Relaxed crystal structures

MgCdTi2O6 (R3), relaxed in HSE06:
{"group": "R3", "cell": {"a": 5.149, "c": 14.275}, "sites": [["Mg", "3a", 0, 0, 0], ["Cd", "3a", 0, 0, 0.2778], ["Ti", "3a", 0, 0, 0.4947], ["Ti", "3a", 0, 0, 0.7902], ["O", "9b", 0.0104, 0.3589, 0.0694], ["O", "9b", 0.0722, 0.723, 0.5563]]}

Pb2MgWO6 (R3), relaxed in HSE06:
{"group": "R3", "cell": {"a": 5.66, "c": 13.889}, "sites": [["Pb", "3a", 0, 0, 0.272], ["Pb", "3a", 0, 0, 0.7779], ["Mg", "3a", 0, 0, 0.5113], ["W", "3a", 0, 0, 0.008], ["O", "9b", 0.1908, 0.3233, 0.0802], ["O", "9b", 0.8083, 0.6911, 0.9197]]}
